Relaxed structures: AgAu5In4Sb4

Hydrostatic pressure was applied to AgAu5In4Sb4. The atoms and the lattice relaxed at each pressure.

AgAu5In4Sb4 (P-1), relaxed in BEEF-vdW (VASP):
{"group": "P-1", "cell": {"a": 7.014, "b": 7.09, "c": 8.398, "alpha": 104.69, "beta": 103.93, "gamma": 106.02}, "sites": [["Ag", "1a", 0, 0, 0], ["Au", "1h", 0.5, 0.5, 0.5], ["Au", "2i", 0.2111, 0.7716, 0.5178], ["Au", "2i", 0.277, 0.744, 0.9847], ["In", "2i", 0.1883, 0.4672, 0.1805], ["In", "2i", 0.3191, 0.0434, 0.3267], ["Sb", "2i", 0.2156, 0.4228, 0.6807], ["Sb", "2i", 0.2941, 0.0941, 0.8234]]}

AgAu5In4Sb4 (P-1), at 1.5 GPa, relaxed in r2SCAN (VASP):
{"group": "P-1", "cell": {"a": 6.811, "b": 6.831, "c": 8.179, "alpha": 105.12, "beta": 104.73, "gamma": 105.79}, "sites": [["Ag", "1a", 0, 0, 0], ["Au", "1h", 0.5, 0.5, 0.5], ["Au", "2i", 0.2202, 0.7654, 0.5127], ["Au", "2i", 0.2725, 0.7446, 0.989], ["In", "2i", 0.1917, 0.4651, 0.1767], ["In", "2i", 0.313, 0.042, 0.3279], ["Sb", "2i", 0.214, 0.4259, 0.68], ["Sb", "2i", 0.2918, 0.0855, 0.8223]]}

AgAu5In4Sb4 (P-1), at 1.5 GPa, relaxed in PBEsol (VASP):
{"group": "P-1", "cell": {"a": 6.764, "b": 6.794, "c": 8.104, "alpha": 105.6, "beta": 105.01, "gamma": 105.74}, "sites": [["Ag", "1a", 0, 0, 0], ["Au", "1h", 0.5, 0.5, 0.5], ["Au", "2i", 0.2258, 0.7585, 0.5143], ["Au", "2i", 0.2698, 0.7486, 0.9872], ["In", "2i", 0.1986, 0.4644, 0.1702], ["In", "2i", 0.3043, 0.0394, 0.3319], ["Sb", "2i", 0.2116, 0.4249, 0.6781], ["Sb", "2i", 0.2919, 0.083, 0.8242]]}

AgAu5In4Sb4 (P-1), at 1.5 GPa, relaxed in BEEF-vdW (VASP):
{"group": "P-1", "cell": {"a": 6.94, "b": 7.026, "c": 8.318, "alpha": 104.95, "beta": 103.96, "gamma": 105.95}, "sites": [["Ag", "1a", 0, 0, 0], ["Au", "1h", 0.5, 0.5, 0.5], ["Au", "2i", 0.2163, 0.7679, 0.5181], ["Au", "2i", 0.2752, 0.7446, 0.9839], ["In", "2i", 0.1926, 0.4656, 0.1769], ["In", "2i", 0.3132, 0.0419, 0.3277], ["Sb", "2i", 0.2133, 0.4213, 0.6794], ["Sb", "2i", 0.2937, 0.0928, 0.8236]]}

AgAu5In4Sb4 (P-1), at 3 GPa, relaxed in r2SCAN (VASP):
{"group": "P-1", "cell": {"a": 6.766, "b": 6.793, "c": 8.128, "alpha": 105.18, "beta": 104.69, "gamma": 105.73}, "sites": [["Ag", "1a", 0, 0, 0], ["Au", "1h", 0.5, 0.5, 0.5], ["Au", "2i", 0.2214, 0.7645, 0.5132], ["Au", "2i", 0.2724, 0.7447, 0.9885], ["In", "2i", 0.1934, 0.4641, 0.1754], ["In", "2i", 0.3108, 0.0416, 0.3282], ["Sb", "2i", 0.2132, 0.4251, 0.6796], ["Sb", "2i", 0.2915, 0.0858, 0.8227]]}

AgAu5In4Sb4 (P-1), at 3 GPa, relaxed in PBEsol (VASP):
{"group": "P-1", "cell": {"a": 6.73, "b": 6.764, "c": 8.048, "alpha": 105.78, "beta": 105.02, "gamma": 105.59}, "sites": [["Ag", "1a", 0, 0, 0], ["Au", "1h", 0.5, 0.5, 0.5], ["Au", "2i", 0.2274, 0.759, 0.5159], ["Au", "2i", 0.2687, 0.7479, 0.9859], ["In", "2i", 0.1999, 0.4642, 0.1691], ["In", "2i", 0.3025, 0.039, 0.3325], ["Sb", "2i", 0.2101, 0.4225, 0.6764], ["Sb", "2i", 0.293, 0.0853, 0.8261]]}

AgAu5In4Sb4 (P-1), at 3 GPa, relaxed in BEEF-vdW (VASP):
{"group": "P-1", "cell": {"a": 6.898, "b": 6.99, "c": 8.194, "alpha": 105.19, "beta": 104.02, "gamma": 105.57}, "sites": [["Ag", "1a", 0, 0, 0], ["Au", "1h", 0.5, 0.5, 0.5], ["Au", "2i", 0.2229, 0.7684, 0.522], ["Au", "2i", 0.2708, 0.7431, 0.9801], ["In", "2i", 0.1959, 0.4643, 0.1733], ["In", "2i", 0.3091, 0.0415, 0.3294], ["Sb", "2i", 0.2075, 0.4162, 0.6743], ["Sb", "2i", 0.2977, 0.0971, 0.8283]]}

AgAu5In4Sb4 (P-1), at 6 GPa, relaxed in r2SCAN (VASP) (doubtful):
{"group": "P-1", "cell": {"a": 6.724, "b": 6.753, "c": 7.93, "alpha": 105.55, "beta": 104.67, "gamma": 104.86}, "sites": [["Ag", "1a", 0, 0, 0], ["Au", "1h", 0.5, 0.5, 0.5], ["Au", "2i", 0.2294, 0.7693, 0.5226], ["Au", "2i", 0.2652, 0.7396, 0.9798], ["In", "2i", 0.1963, 0.4632, 0.1715], ["In", "2i", 0.3078, 0.0406, 0.3304], ["Sb", "2i", 0.2023, 0.4132, 0.6685], ["Sb", "2i", 0.3011, 0.098, 0.8344]]}

AgAu5In4Sb4 (P-1), at 6 GPa, relaxed in PBEsol (VASP):
{"group": "P-1", "cell": {"a": 6.713, "b": 6.725, "c": 7.592, "alpha": 105.12, "beta": 104.01, "gamma": 103.64}, "sites": [["Ag", "1a", 0, 0, 0], ["Au", "1h", 0.5, 0.5, 0.5], ["Au", "2i", 0.2459, 0.7265, 0.9492], ["Au", "2i", 0.2495, 0.7814, 0.5549], ["In", "2i", 0.1999, 0.4692, 0.1704], ["In", "2i", 0.304, 0.0325, 0.3305], ["Sb", "2i", 0.1755, 0.3813, 0.641], ["Sb", "2i", 0.3279, 0.1277, 0.8634]]}

AgAu5In4Sb4 (P-1), at 6 GPa, relaxed in BEEF-vdW (VASP):
{"group": "P-1", "cell": {"a": 6.839, "b": 6.875, "c": 7.81, "alpha": 104.93, "beta": 103.2, "gamma": 103.63}, "sites": [["Ag", "1a", 0, 0, 0], ["Au", "1h", 0.5, 0.5, 0.5], ["Au", "2i", 0.2459, 0.7885, 0.56], ["Au", "2i", 0.247, 0.7219, 0.9444], ["In", "2i", 0.2005, 0.4727, 0.1753], ["In", "2i", 0.305, 0.0302, 0.3263], ["Sb", "2i", 0.1753, 0.3772, 0.6399], ["Sb", "2i", 0.3295, 0.135, 0.8648]]}
